Relaxed point defects in La3Cu3Sb4 (I-43d)

Each is one defect in a periodic cell, named by the atoms that it adds and removes. Nearby atoms may have rearranged, and its site needn't be the most stable one. Unless it was free, the lattice is the bulk crystal's, which may come from another functional.

One Sb vacancy (Cu18La18Sb23, charge +3), loosely relaxed in r2SCAN:
59
Lattice="0 0 -9.8878 0 9.8878 0 14.8317 4.9439 -4.9439" pbc="T T T"
Sb 14.1 9.021 -14.061
Sb 11.56 13.105 -13.135
La 8.626 4.942 -12.361
La 11.081 9.888 -12.344
Cu 13.423 4.856 -12.172
Sb 11.581 6.658 -11.584
Sb 8.184 8.192 -11.585
La 5.01 7.376 -11.173
Cu 9.877 12.36 -11.116
La 14.781 7.444 -11.016
Sb 5.727 4.159 -10.673
Sb 14.065 10.674 -10.667
Sb 4.021 10.673 -10.624
Cu 2.673 8.499 -9.967
La 2.511 3.826 -9.938
Cu 7.443 6.174 -9.862
Cu 12.337 8.678 -9.889
La 7.39 11.098 -9.889
La 12.319 13.551 -9.819
Sb 9.099 4.167 -9.106
Sb 10.63 10.677 -9.1
Cu 4.947 2.474 -8.676
La 0.017 7.373 -8.62
La 9.881 7.418 -8.621
Sb 3.235 6.637 -8.169
Sb 13.122 6.634 -8.196
Sb 6.648 8.173 -8.187
La 13.556 9.966 -7.457
Cu 1.215 4.917 -7.421
La 6.174 4.93 -7.416
Cu 11.129 4.947 -7.395
La 3.839 9.853 -7.412
Cu 8.644 9.872 -7.392
Sb 3.172 3.181 -6.72
Sb 6.666 11.592 -6.658
Sb 13.198 13.191 -6.562
Cu 14.765 7.633 -6.352
Cu 4.977 7.41 -6.164
La 9.899 12.351 -6.16
Sb 0.787 9.171 -5.84
Sb 9.135 5.715 -5.711
Sb 10.669 9.109 -5.694
Cu 2.495 1.232 -4.997
Cu 7.444 3.709 -4.961
La 2.486 6.16 -4.963
La 12.327 6.187 -4.925
La 7.418 8.66 -4.934
Cu 12.4 11.097 -4.921
Sb 5.715 5.712 -4.193
Sb 4.135 9.108 -4.188
La 4.947 2.478 -3.756
Cu 0.031 7.436 -3.732
Cu 9.909 7.404 -3.702
Sb 1.726 3.237 -3.277
Sb 8.169 11.593 -3.24
Cu 3.724 4.94 -2.507
La 1.265 9.912 -2.545
Cu 6.133 9.894 -2.5
Sb 1.691 6.653 -1.727

One Sb vacancy (Cu18La18Sb23, charge -3), loosely relaxed in r2SCAN:
59
Lattice="0 0 -9.8878 0 9.8878 0 14.8317 4.9439 -4.9439" pbc="T T T"
Sb 14.076 9.085 -14.078
Sb 11.565 13.148 -13.102
La 8.687 4.952 -12.372
La 11.131 9.89 -12.381
Cu 13.526 4.959 -12.291
Sb 8.194 8.209 -11.592
Sb 11.544 6.655 -11.543
La 4.981 7.383 -11.169
La 14.76 7.375 -11.106
Cu 9.873 12.356 -11.123
Sb 5.731 4.138 -10.675
Sb 4.101 10.617 -10.657
Sb 14.059 10.679 -10.683
La 2.387 3.724 -9.988
Cu 7.435 6.17 -9.87
Cu 2.546 8.587 -9.893
Cu 12.349 8.699 -9.9
La 7.375 11.123 -9.891
La 12.349 13.569 -9.842
Sb 9.088 4.165 -9.092
Sb 10.621 10.678 -9.115
Cu 4.884 2.445 -8.685
La 9.897 7.411 -8.651
La 0.045 7.574 -8.628
Sb 3.272 6.589 -8.204
Sb 13.122 6.675 -8.228
Sb 6.63 8.167 -8.173
Cu 1.192 4.95 -7.462
La 3.687 9.804 -7.46
La 6.13 4.907 -7.43
Cu 11.167 4.964 -7.386
Cu 8.644 9.869 -7.396
La 13.579 9.933 -7.427
Sb 3.145 3.16 -6.715
Sb 6.632 11.574 -6.655
Sb 13.172 13.17 -6.583
Cu 4.964 7.402 -6.159
La 9.901 12.373 -6.171
Sb 0.746 9.145 -5.767
Sb 9.148 5.73 -5.726
Sb 10.692 9.13 -5.721
Cu 7.438 3.71 -4.971
La 2.454 6.166 -4.961
Cu 2.458 1.197 -4.935
La 12.536 6.185 -4.889
La 7.441 8.645 -4.94
Cu 12.409 11.169 -4.918
Sb 5.719 5.692 -4.194
Sb 4.15 9.088 -4.169
La 4.924 2.438 -3.734
Cu 0.035 7.444 -3.689
Cu 9.949 7.397 -3.738
Sb 1.689 3.277 -3.306
Sb 8.186 11.58 -3.269
Cu 3.729 4.927 -2.499
Cu 6.173 9.908 -2.479
La 1.23 9.919 -2.336
Sb 1.745 6.644 -1.697
Cu 0.003 2.512 -1.316

One Sb vacancy (Cu18La18Sb23, charge +1), loosely relaxed in r2SCAN:
59
Lattice="0 0 -9.8878 0 9.8878 0 14.8317 4.9439 -4.9439" pbc="T T T"
Sb 14.082 9.081 -14.075
Sb 11.568 13.133 -13.133
La 8.634 4.943 -12.365
La 11.101 9.893 -12.361
Cu 13.5 4.919 -12.256
Sb 11.581 6.661 -11.585
Sb 8.192 8.193 -11.586
La 4.994 7.395 -11.158
La 14.799 7.419 -11.079
Cu 9.879 12.36 -11.125
Sb 5.714 4.156 -10.665
Sb 14.07 10.673 -10.681
Sb 4.076 10.645 -10.638
La 2.455 3.766 -9.935
Cu 7.441 6.174 -9.862
Cu 2.611 8.542 -9.933
Cu 12.364 8.679 -9.905
La 7.394 11.097 -9.887
La 12.346 13.556 -9.851
Sb 9.104 4.168 -9.111
Sb 10.633 10.663 -9.117
Cu 4.938 2.457 -8.681
La 9.895 7.422 -8.641
La 0.001 7.46 -8.624
Sb 3.24 6.637 -8.173
Sb 13.137 6.647 -8.194
Sb 6.644 8.171 -8.18
Cu 1.212 4.938 -7.437
La 6.161 4.92 -7.42
Cu 11.136 4.947 -7.418
La 3.766 9.854 -7.424
Cu 8.647 9.871 -7.393
La 13.58 9.946 -7.437
Sb 3.17 3.182 -6.717
Sb 6.653 11.583 -6.66
Sb 13.166 13.158 -6.602
Cu 14.796 7.545 -6.273
Cu 4.968 7.412 -6.164
La 9.904 12.356 -6.164
Sb 0.774 9.15 -5.79
Sb 9.137 5.709 -5.717
Sb 10.668 9.107 -5.704
Cu 2.473 1.229 -4.961
Cu 7.437 3.708 -4.967
La 2.472 6.173 -4.954
La 12.383 6.188 -4.927
La 7.419 8.655 -4.931
Cu 12.403 11.113 -4.923
Sb 5.705 5.705 -4.189
Sb 4.135 9.11 -4.179
La 4.937 2.465 -3.731
Cu 0.03 7.434 -3.717
Cu 9.92 7.402 -3.708
Sb 1.706 3.241 -3.266
Sb 8.17 11.594 -3.253
Cu 3.72 4.93 -2.488
La 1.244 9.9 -2.469
Cu 6.142 9.9 -2.482
Sb 1.702 6.64 -1.706

One Sb vacancy (Cu18La18Sb23, charge -1), loosely relaxed in r2SCAN:
59
Lattice="0 0 -9.8878 0 9.8878 0 14.8317 4.9439 -4.9439" pbc="T T T"
Sb 14.081 9.04 -14.096
Sb 11.57 13.149 -13.136
La 8.663 4.95 -12.364
La 11.125 9.91 -12.365
Cu 13.492 4.9 -12.258
Sb 11.578 6.663 -11.579
Sb 8.197 8.206 -11.581
La 4.985 7.385 -11.164
La 14.793 7.403 -11.086
Cu 9.882 12.36 -11.117
Sb 5.722 4.149 -10.674
Sb 14.061 10.675 -10.69
Sb 4.074 10.63 -10.645
La 2.424 3.738 -9.968
Cu 7.445 6.176 -9.867
Cu 2.59 8.552 -9.916
Cu 12.367 8.686 -9.905
La 7.376 11.101 -9.888
La 12.352 13.547 -9.829
Sb 9.099 4.169 -9.106
Sb 10.63 10.675 -9.113
Cu 4.91 2.455 -8.685
La 0.036 7.447 -8.631
La 9.905 7.423 -8.63
Sb 3.263 6.609 -8.195
Sb 13.135 6.663 -8.201
Sb 6.637 8.172 -8.183
Cu 1.207 4.919 -7.446
La 6.156 4.915 -7.427
Cu 11.148 4.96 -7.409
La 3.704 9.843 -7.439
Cu 8.642 9.875 -7.39
La 13.575 9.944 -7.433
Sb 3.165 3.175 -6.709
Sb 6.636 11.578 -6.659
Sb 13.177 13.175 -6.566
Cu 14.82 7.499 -6.272
Cu 4.963 7.41 -6.173
La 9.901 12.374 -6.176
Sb 0.744 9.148 -5.798
Sb 9.146 5.726 -5.706
Sb 10.67 9.132 -5.712
Cu 7.438 3.71 -4.96
La 2.45 6.199 -4.96
Cu 2.451 1.213 -4.931
La 12.477 6.199 -4.924
La 7.427 8.645 -4.936
Cu 12.403 11.136 -4.926
Sb 5.713 5.706 -4.193
Sb 4.144 9.102 -4.181
La 4.93 2.457 -3.736
Cu 0.029 7.443 -3.692
Cu 9.943 7.41 -3.716
Sb 1.685 3.269 -3.282
Sb 8.178 11.589 -3.252
Cu 3.72 4.937 -2.507
Cu 6.148 9.902 -2.484
La 1.224 9.911 -2.401
Sb 1.719 6.643 -1.703

One Sb vacancy (Cu18La18Sb23, charge +2, atomic moments summing to 0.4 μB), relaxed in r2SCAN:
59
Lattice="0 0 -9.8878 0 9.8878 0 14.8317 4.9439 -4.9439" pbc="T T T"
Sb 14.093 9.059 -14.063
Sb 11.564 13.118 -13.138
La 8.63 4.941 -12.363
La 11.088 9.891 -12.352
Cu 13.461 4.884 -12.225
Sb 11.583 6.66 -11.588
Sb 8.189 8.194 -11.586
La 5.002 7.388 -11.168
Cu 9.877 12.36 -11.121
La 14.787 7.425 -11.049
Sb 5.718 4.159 -10.671
Sb 14.068 10.672 -10.675
Sb 4.057 10.663 -10.633
Cu 2.646 8.527 -9.954
La 2.485 3.802 -9.933
Cu 7.443 6.175 -9.863
Cu 12.351 8.678 -9.898
La 7.393 11.098 -9.887
La 12.328 13.557 -9.842
Sb 9.099 4.166 -9.107
Sb 10.633 10.669 -9.107
Cu 4.942 2.466 -8.68
La 0.015 7.417 -8.626
La 9.893 7.417 -8.626
Sb 3.236 6.638 -8.172
Sb 13.132 6.644 -8.191
Sb 6.645 8.171 -8.184
Cu 1.215 4.926 -7.427
La 6.17 4.923 -7.421
Cu 11.132 4.946 -7.407
La 3.808 9.854 -7.413
Cu 8.646 9.87 -7.392
La 13.569 9.953 -7.445
Sb 3.169 3.178 -6.718
Sb 6.661 11.588 -6.662
Sb 13.175 13.168 -6.584
Cu 14.785 7.594 -6.306
Cu 4.973 7.409 -6.164
La 9.901 12.352 -6.16
Sb 0.776 9.161 -5.808
Sb 9.137 5.71 -5.713
Sb 10.669 9.107 -5.699
Cu 2.482 1.227 -4.974
Cu 7.44 3.709 -4.964
La 2.478 6.166 -4.958
La 12.362 6.19 -4.929
La 7.418 8.657 -4.932
Cu 12.403 11.102 -4.919
Sb 5.707 5.706 -4.191
Sb 4.135 9.108 -4.183
La 4.942 2.474 -3.75
Cu 0.027 7.438 -3.726
Cu 9.915 7.401 -3.706
Sb 1.714 3.239 -3.273
Sb 8.167 11.592 -3.246
Cu 3.719 4.936 -2.497
La 1.245 9.908 -2.497
Cu 6.136 9.899 -2.49
Sb 1.692 6.649 -1.716

One Sb vacancy (Cu18La18Sb23, charge -2, atomic moments summing to 0.5 μB), loosely relaxed in r2SCAN:
59
Lattice="0 0 -9.8878 0 9.8878 0 14.8317 4.9439 -4.9439" pbc="T T T"
Sb 14.081 9.067 -14.094
Sb 11.572 13.15 -13.114
La 8.677 4.951 -12.369
La 11.129 9.902 -12.376
Cu 13.507 4.941 -12.26
Sb 11.552 6.661 -11.555
Sb 8.194 8.208 -11.588
La 4.978 7.385 -11.166
La 14.779 7.394 -11.096
Cu 9.879 12.359 -11.118
Sb 5.728 4.142 -10.679
Sb 4.088 10.622 -10.651
Sb 14.059 10.679 -10.69
La 2.409 3.728 -9.981
Cu 7.441 6.173 -9.869
Cu 2.566 8.57 -9.901
Cu 12.359 8.696 -9.904
La 7.372 11.11 -9.892
La 12.354 13.56 -9.836
Sb 9.091 4.165 -9.097
Sb 10.623 10.676 -9.116
Cu 4.895 2.449 -8.687
La 9.904 7.416 -8.644
La 0.042 7.525 -8.63
Sb 3.27 6.601 -8.198
Sb 13.127 6.675 -8.21
Sb 6.632 8.169 -8.18
Cu 1.201 4.935 -7.461
La 3.69 9.82 -7.452
La 6.142 4.912 -7.428
Cu 11.157 4.961 -7.398
Cu 8.643 9.87 -7.394
La 13.577 9.939 -7.431
Sb 3.155 3.165 -6.71
Sb 6.635 11.576 -6.659
Sb 13.175 13.175 -6.575
Cu 14.83 7.473 -6.263
Cu 4.964 7.405 -6.165
La 9.903 12.372 -6.172
Sb 0.749 9.144 -5.782
Sb 9.149 5.727 -5.714
Sb 10.682 9.128 -5.717
Cu 7.438 3.708 -4.965
La 2.452 6.176 -4.965
Cu 2.452 1.203 -4.932
La 12.512 6.187 -4.898
La 7.434 8.644 -4.938
Cu 12.408 11.155 -4.923
Sb 5.717 5.697 -4.194
Sb 4.143 9.092 -4.175
La 4.925 2.446 -3.737
Cu 0.034 7.443 -3.691
Cu 9.945 7.406 -3.725
Sb 1.686 3.272 -3.292
Sb 8.181 11.583 -3.26
Cu 3.725 4.932 -2.508
Cu 6.157 9.904 -2.483
La 1.225 9.913 -2.359
Sb 1.735 6.643 -1.701

One La vacancy (Cu18La17Sb24, charge -3), loosely relaxed in r2SCAN:
59
Lattice="0 0 -9.8878 0 9.8878 0 14.8317 4.9439 -4.9439" pbc="T T T"
Sb 14.058 9.122 -14.058
Sb 11.576 13.127 -13.132
La 8.619 4.946 -12.362
Cu 13.602 4.932 -12.371
La 11.112 9.881 -12.36
Sb 11.603 6.635 -11.597
Sb 8.177 8.19 -11.593
La 4.913 7.444 -11.099
Cu 9.893 12.361 -11.121
Sb 14.076 10.649 -10.671
Sb 5.722 4.163 -10.645
Sb 4.189 10.662 -10.619
La 2.509 3.681 -9.856
Cu 7.431 6.175 -9.853
Cu 12.399 8.64 -9.907
La 7.362 11.132 -9.866
La 12.37 13.577 -9.886
Cu 2.524 8.774 -9.774
Sb 0.746 0.808 -9.13
Sb 9.099 4.167 -9.116
Sb 10.646 10.66 -9.119
La 0.059 7.435 -8.652
La 9.893 7.415 -8.673
Cu 4.905 2.341 -8.534
Sb 13.137 6.64 -8.198
Sb 3.249 6.707 -8.184
Sb 6.647 8.184 -8.216
Cu 1.273 4.947 -7.425
La 6.083 4.941 -7.409
Cu 11.119 4.946 -7.426
Cu 8.64 9.865 -7.397
La 13.608 9.889 -7.425
Sb 3.232 3.186 -6.642
Sb 6.667 11.588 -6.617
Sb 13.131 13.13 -6.634
Cu 4.92 7.546 -6.274
La 0.054 2.45 -6.194
La 9.891 12.361 -6.167
Sb 9.118 5.713 -5.722
Sb 0.753 9.075 -5.713
Sb 10.662 9.113 -5.715
Cu 2.51 1.127 -5.053
Cu 7.439 3.714 -4.966
La 2.513 6.197 -4.97
La 12.372 6.187 -4.954
La 7.374 8.641 -4.957
Cu 12.398 11.122 -4.931
Sb 5.713 5.72 -4.173
Sb 4.17 9.113 -4.228
La 4.911 2.447 -3.74
Cu 0.029 7.407 -3.708
Cu 9.903 7.403 -3.717
Sb 1.688 3.231 -3.254
Sb 8.188 11.584 -3.243
Cu 3.702 4.936 -2.465
La 1.294 9.881 -2.473
Cu 6.148 9.903 -2.493
Sb 1.702 6.643 -1.696
Cu 0.02 2.488 -1.24

One La vacancy (Cu18La17Sb24, charge -2, atomic moments summing to 0.6 μB), relaxed in r2SCAN:
59
Lattice="0 0 -9.8878 0 9.8878 0 14.8317 4.9439 -4.9439" pbc="T T T"
Sb 14.063 9.129 -14.071
Sb 11.576 13.122 -13.135
La 8.618 4.947 -12.36
Cu 13.6 4.925 -12.37
La 11.113 9.879 -12.365
Sb 11.603 6.637 -11.603
Sb 8.179 8.186 -11.592
La 4.927 7.448 -11.106
Cu 9.894 12.358 -11.129
Sb 14.083 10.638 -10.669
Sb 5.7 4.172 -10.617
Sb 4.192 10.639 -10.59
Cu 7.432 6.173 -9.855
Cu 12.399 8.634 -9.914
La 7.375 11.128 -9.861
La 12.364 13.565 -9.885
La 2.498 3.666 -9.849
Cu 2.517 8.769 -9.777
Sb 0.75 0.804 -9.131
Sb 9.109 4.168 -9.124
Sb 10.647 10.658 -9.123
La 0.037 7.43 -8.663
La 9.893 7.411 -8.671
Cu 4.908 2.343 -8.53
Sb 13.126 6.648 -8.193
Sb 3.22 6.75 -8.154
Sb 6.662 8.176 -8.206
La 6.105 4.943 -7.404
Cu 11.124 4.945 -7.428
Cu 1.282 4.957 -7.43
Cu 8.637 9.866 -7.395
La 13.603 9.885 -7.434
Sb 3.237 3.188 -6.647
Sb 6.668 11.593 -6.622
Sb 13.129 13.121 -6.641
Cu 4.922 7.548 -6.276
La 0.055 2.45 -6.213
La 9.895 12.363 -6.174
Sb 9.12 5.707 -5.713
Sb 0.747 9.086 -5.708
Sb 10.65 9.11 -5.712
Cu 2.503 1.139 -5.052
Cu 7.439 3.711 -4.963
La 2.513 6.186 -4.964
La 12.371 6.184 -4.952
La 7.376 8.641 -4.948
Cu 12.387 11.116 -4.94
Sb 4.175 9.139 -4.25
Sb 5.717 5.722 -4.18
La 4.913 2.449 -3.734
Cu 0.032 7.402 -3.708
Cu 9.903 7.401 -3.717
Sb 1.704 3.222 -3.249
Sb 8.176 11.595 -3.235
Cu 3.71 4.934 -2.463
La 1.288 9.885 -2.475
Cu 6.146 9.903 -2.49
Sb 1.719 6.658 -1.711
Cu 0.016 2.485 -1.242

One interstitial Sb atom (Cu18La18Sb25, charge +1), relaxed in r2SCAN:
61
Lattice="0 0 -9.8878 0 9.8878 0 14.8317 4.9439 -4.9439" pbc="T T T"
Sb 13.268 8.174 -13.247
Sb 11.558 13.035 -13.131
La 8.573 4.91 -12.408
Cu 13.576 5.044 -12.287
La 10.852 9.906 -12.344
Sb 8.141 8.141 -11.582
Sb 11.481 6.54 -11.54
La 4.981 7.369 -11.079
Cu 9.827 12.41 -11.131
Sb 14.068 10.631 -10.759
Sb 5.758 4.137 -10.674
Sb 4.179 10.569 -10.663
Cu 12.293 8.603 -10.048
La 2.692 3.504 -9.859
Cu 7.446 6.156 -9.858
Cu 2.499 8.624 -9.885
La 7.39 11.072 -9.893
La 12.359 13.507 -9.917
Sb 0.781 0.817 -9.101
Sb 9.067 4.153 -9.143
Sb 10.544 10.66 -9.145
Cu 5.039 2.391 -8.61
La 9.857 7.41 -8.606
La 0.046 7.661 -8.441
Sb 3.279 6.623 -8.171
Sb 13.089 6.615 -8.162
Sb 6.62 8.155 -8.173
La 13.346 9.875 -7.706
Cu 11.071 4.886 -7.552
Cu 1.25 4.973 -7.49
La 6.156 4.902 -7.407
La 3.713 9.848 -7.391
Cu 8.626 9.857 -7.389
Sb 13.079 13.078 -6.737
Sb 3.244 3.189 -6.619
Sb 6.638 11.517 -6.619
Cu 4.958 7.392 -6.153
Cu 14.818 7.49 -6.17
La 9.878 12.316 -6.188
La 0.102 2.375 -5.89
Sb 9.049 5.654 -5.753
Sb 10.652 9.079 -5.728
Sb 0.805 9.069 -5.611
Cu 7.397 3.649 -4.987
La 12.259 5.843 -5.03
La 2.479 6.068 -4.98
Sb 14.823 9.958 -5.015
Cu 12.41 11.121 -4.996
Cu 2.576 1.155 -4.861
La 7.423 8.602 -4.947
Sb 5.701 5.67 -4.166
Sb 4.155 9.023 -4.132
Cu 9.886 7.334 -3.75
La 4.946 2.43 -3.708
Cu 0.026 7.345 -3.709
Sb 8.122 11.569 -3.268
Sb 1.759 3.188 -3.183
Cu 3.715 4.922 -2.459
Cu 6.16 9.828 -2.494
La 1.164 9.893 -2.412
Sb 1.764 6.657 -1.759

One interstitial Sb atom (Cu18La18Sb25, charge +3), loosely relaxed in r2SCAN:
61
Lattice="0 0 -9.8878 0 9.8878 0 14.8317 4.9439 -4.9439" pbc="T T T"
Sb 14.796 9.974 -14.711
Sb 13.129 7.987 -13.606
Sb 11.565 12.999 -13.108
La 8.584 4.908 -12.398
Cu 13.558 5.133 -12.298
La 10.91 9.914 -12.311
Sb 8.165 8.144 -11.579
Sb 11.496 6.576 -11.526
La 4.985 7.376 -11.102
Cu 9.825 12.373 -11.124
Sb 14.079 10.627 -10.757
Sb 5.756 4.142 -10.67
Sb 4.185 10.593 -10.651
Cu 12.273 8.606 -9.975
La 2.687 3.524 -9.872
Cu 7.441 6.162 -9.856
Cu 2.536 8.614 -9.895
La 7.39 11.067 -9.89
La 12.358 13.503 -9.939
Sb 9.043 4.121 -9.157
Sb 0.732 0.877 -9.106
Sb 10.58 10.64 -9.121
Cu 5.031 2.405 -8.596
La 9.85 7.389 -8.588
La 0.085 7.702 -8.384
Sb 13.069 6.581 -8.196
Sb 3.301 6.663 -8.165
Sb 6.634 8.153 -8.161
La 13.432 9.823 -7.654
Cu 11.049 4.82 -7.63
La 6.156 4.915 -7.401
Cu 1.31 5.029 -7.444
La 3.74 9.872 -7.371
Cu 8.613 9.851 -7.404
Sb 13.108 12.995 -6.804
Sb 3.229 3.22 -6.62
Sb 6.637 11.521 -6.602
La 9.856 12.304 -6.203
Cu 4.966 7.416 -6.145
Cu 14.78 7.501 -6.135
La 0.077 2.459 -5.947
Sb 9.043 5.642 -5.751
Sb 10.691 9.094 -5.717
Sb 0.797 9.142 -5.607
La 12.215 5.567 -5.127
Cu 7.397 3.65 -4.978
La 2.502 6.106 -4.959
Cu 12.421 11.139 -4.982
Cu 2.526 1.197 -4.857
La 7.44 8.612 -4.923
Sb 5.707 5.684 -4.152
Sb 4.13 9.054 -4.13
Cu 9.979 7.333 -3.769
La 4.944 2.446 -3.694
Cu 0.036 7.344 -3.728
Sb 8.141 11.553 -3.261
Sb 1.706 3.214 -3.179
Cu 3.701 4.926 -2.454
Cu 6.15 9.844 -2.49
La 1.16 9.899 -2.412
Sb 1.733 6.646 -1.731

One interstitial Sb atom (Cu18La18Sb25, charge -1), loosely relaxed in r2SCAN:
61
Lattice="0 0 -9.8878 0 9.8878 0 14.8317 4.9439 -4.9439" pbc="T T T"
Sb 13.969 9.466 -14.12
Sb 14.584 6.549 -13.681
Sb 11.514 13.21 -13.126
La 8.624 4.94 -12.379
La 11.124 9.945 -12.396
Cu 13.374 4.94 -12.19
Sb 8.233 8.201 -11.587
Sb 11.483 6.709 -11.509
La 5.095 7.333 -11.259
Cu 9.9 12.387 -11.15
La 14.792 7.508 -10.765
Sb 4.417 10.565 -10.805
Sb 5.72 4.108 -10.677
Sb 14.048 10.731 -10.656
Cu 2.751 8.085 -10.014
Cu 7.453 6.139 -9.881
Cu 12.3 8.741 -9.873
La 7.455 11.107 -9.926
La 12.331 13.587 -9.859
La 2.425 3.57 -9.837
Sb 1.917 10.259 -9.336
Sb 9.071 4.153 -9.141
Sb 10.62 10.701 -9.117
Cu 5.005 2.394 -8.682
La 9.868 7.432 -8.691
La 0.086 7.649 -8.608
Sb 13.059 6.693 -8.155
Sb 6.669 8.115 -8.209
Sb 3.33 6.479 -8.123
Cu 11.042 4.931 -7.506
La 6.132 4.866 -7.449
Cu 1.172 4.991 -7.436
Cu 8.639 9.861 -7.417
La 13.511 10.019 -7.431
La 4.021 9.765 -7.324
Sb 6.69 11.56 -6.661
Sb 3.203 3.146 -6.613
Sb 13.135 13.251 -6.626
Cu 14.599 7.585 -6.198
La 9.865 12.387 -6.214
Cu 5.021 7.276 -6.131
Sb 8.953 5.68 -5.78
Sb 0.75 9.145 -5.723
Sb 10.634 9.185 -5.743
La 11.977 6.181 -5.062
Cu 2.506 1.149 -4.957
Cu 7.383 3.657 -4.964
La 2.477 6.094 -4.95
La 7.449 8.616 -4.972
Cu 12.361 11.367 -4.95
Sb 5.724 5.626 -4.175
Sb 4.205 9.03 -4.149
La 4.947 2.404 -3.713
Cu 0.035 7.469 -3.723
Cu 9.833 7.476 -3.688
Sb 8.226 11.586 -3.313
Sb 1.692 3.187 -3.155
Cu 6.323 9.851 -2.556
Cu 3.71 4.843 -2.463
La 1.294 9.856 -2.455
Sb 1.704 6.509 -1.795

One interstitial Sb atom (Cu18La18Sb25, charge +2, atomic moments summing to 0.6 μB), loosely relaxed in r2SCAN:
61
Lattice="0 0 -9.8878 0 9.8878 0 14.8317 4.9439 -4.9439" pbc="T T T"
Sb 14.819 9.958 -14.771
Sb 13.119 8.079 -13.492
Sb 11.565 13.016 -13.116
La 8.582 4.913 -12.403
Cu 13.572 5.067 -12.286
La 10.862 9.914 -12.314
Sb 8.151 8.148 -11.578
Sb 11.502 6.551 -11.529
La 4.98 7.378 -11.088
Cu 9.829 12.395 -11.126
Sb 14.074 10.627 -10.759
Sb 5.762 4.148 -10.677
Sb 4.179 10.582 -10.659
Cu 12.284 8.602 -9.993
La 2.693 3.507 -9.879
Cu 7.446 6.162 -9.857
Cu 2.507 8.627 -9.894
La 7.39 11.075 -9.888
La 12.364 13.495 -9.926
Sb 0.764 0.846 -9.101
Sb 9.051 4.135 -9.144
Sb 10.573 10.648 -9.127
Cu 5.036 2.406 -8.604
La 9.855 7.395 -8.587
La 0.076 7.685 -8.393
Sb 13.083 6.586 -8.19
Sb 3.294 6.658 -8.169
Sb 6.628 8.161 -8.171
La 13.415 9.826 -7.662
Cu 11.061 4.838 -7.59
Cu 1.296 5.008 -7.462
La 6.156 4.915 -7.404
La 3.724 9.863 -7.389
Cu 8.62 9.853 -7.395
Sb 13.11 13.029 -6.759
Sb 3.226 3.208 -6.624
Sb 6.64 11.525 -6.617
La 9.866 12.301 -6.192
Cu 4.965 7.414 -6.15
Cu 14.802 7.487 -6.133
La 0.072 2.426 -5.967
Sb 9.05 5.64 -5.749
Sb 10.67 9.091 -5.729
Sb 0.808 9.104 -5.605
La 12.247 5.676 -5.084
Cu 7.398 3.651 -4.981
La 2.495 6.1 -4.969
Cu 12.42 11.122 -4.98
Cu 2.533 1.186 -4.865
La 7.438 8.614 -4.936
Sb 5.705 5.683 -4.162
Sb 4.138 9.043 -4.131
Cu 9.952 7.338 -3.771
La 4.937 2.443 -3.7
Cu 0.033 7.336 -3.715
Sb 8.128 11.564 -3.26
Sb 1.712 3.208 -3.202
Cu 3.704 4.927 -2.459
Cu 6.153 9.843 -2.493
La 1.159 9.901 -2.416
Sb 1.738 6.643 -1.734

One interstitial La atom (Cu18La19Sb24, charge +3, atomic moments summing to 1.1 μB), loosely relaxed in r2SCAN:
61
Lattice="0 0 -9.8878 0 9.8878 0 14.8317 4.9439 -4.9439" pbc="T T T"
Sb 14.1 9.091 -14.134
Sb 11.452 13.047 -13.19
Cu 13.596 4.892 -12.392
La 8.878 5.228 -12.415
La 11.552 9.823 -12.256
Sb 7.248 2.633 -12.175
Sb 8.212 8.379 -11.713
Sb 11.672 6.629 -11.61
La 4.951 7.468 -11.251
Cu 9.827 12.352 -11.127
Sb 4.151 10.624 -10.693
Sb 14.168 10.636 -10.67
Sb 5.598 4.268 -10.593
La 2.433 3.623 -9.955
Cu 2.501 8.597 -9.957
Cu 7.407 6.171 -9.926
La 12.385 13.546 -9.941
Cu 12.479 8.597 -9.845
La 7.415 10.873 -9.599
Sb 0.775 0.703 -9.151
Sb 9.139 4.245 -9.214
Sb 10.687 10.627 -9.176
Cu 4.928 2.417 -8.685
La 0.002 7.385 -8.716
La 9.919 7.416 -8.709
Sb 3.261 6.559 -8.312
Sb 13.2 6.626 -8.238
Sb 6.614 8.067 -8.243
Cu 1.261 4.914 -7.495
Cu 11.203 5.048 -7.547
La 3.662 9.822 -7.485
La 13.656 9.887 -7.451
La 6.245 4.856 -7.399
Cu 8.711 9.792 -7.231
Sb 3.222 3.201 -6.745
Sb 13.186 13.137 -6.701
La 10.016 12.532 -6.575
Sb 6.76 11.529 -6.456
Cu 4.87 7.306 -6.304
La 0.039 2.431 -6.24
Sb 9.201 5.724 -5.786
Sb 0.766 9.032 -5.783
Sb 10.796 9.074 -5.798
La 7.251 8.282 -5.062
Cu 2.39 1.142 -5.028
La 2.474 6.146 -5.002
La 12.412 6.134 -4.986
Cu 12.303 11.156 -5.018
Cu 7.466 3.731 -4.864
Sb 5.656 5.65 -4.221
Sb 4.147 9.072 -4.248
La 4.679 2.449 -3.968
La 8.902 10.828 -3.977
Cu 9.995 7.605 -3.766
Cu 0.058 7.397 -3.742
Sb 1.633 3.225 -3.293
Cu 3.679 4.917 -2.513
La 1.232 9.838 -2.515
Cu 6.139 10.004 -2.507
Sb 1.719 6.597 -1.751
Cu 0.02 2.423 -1.269
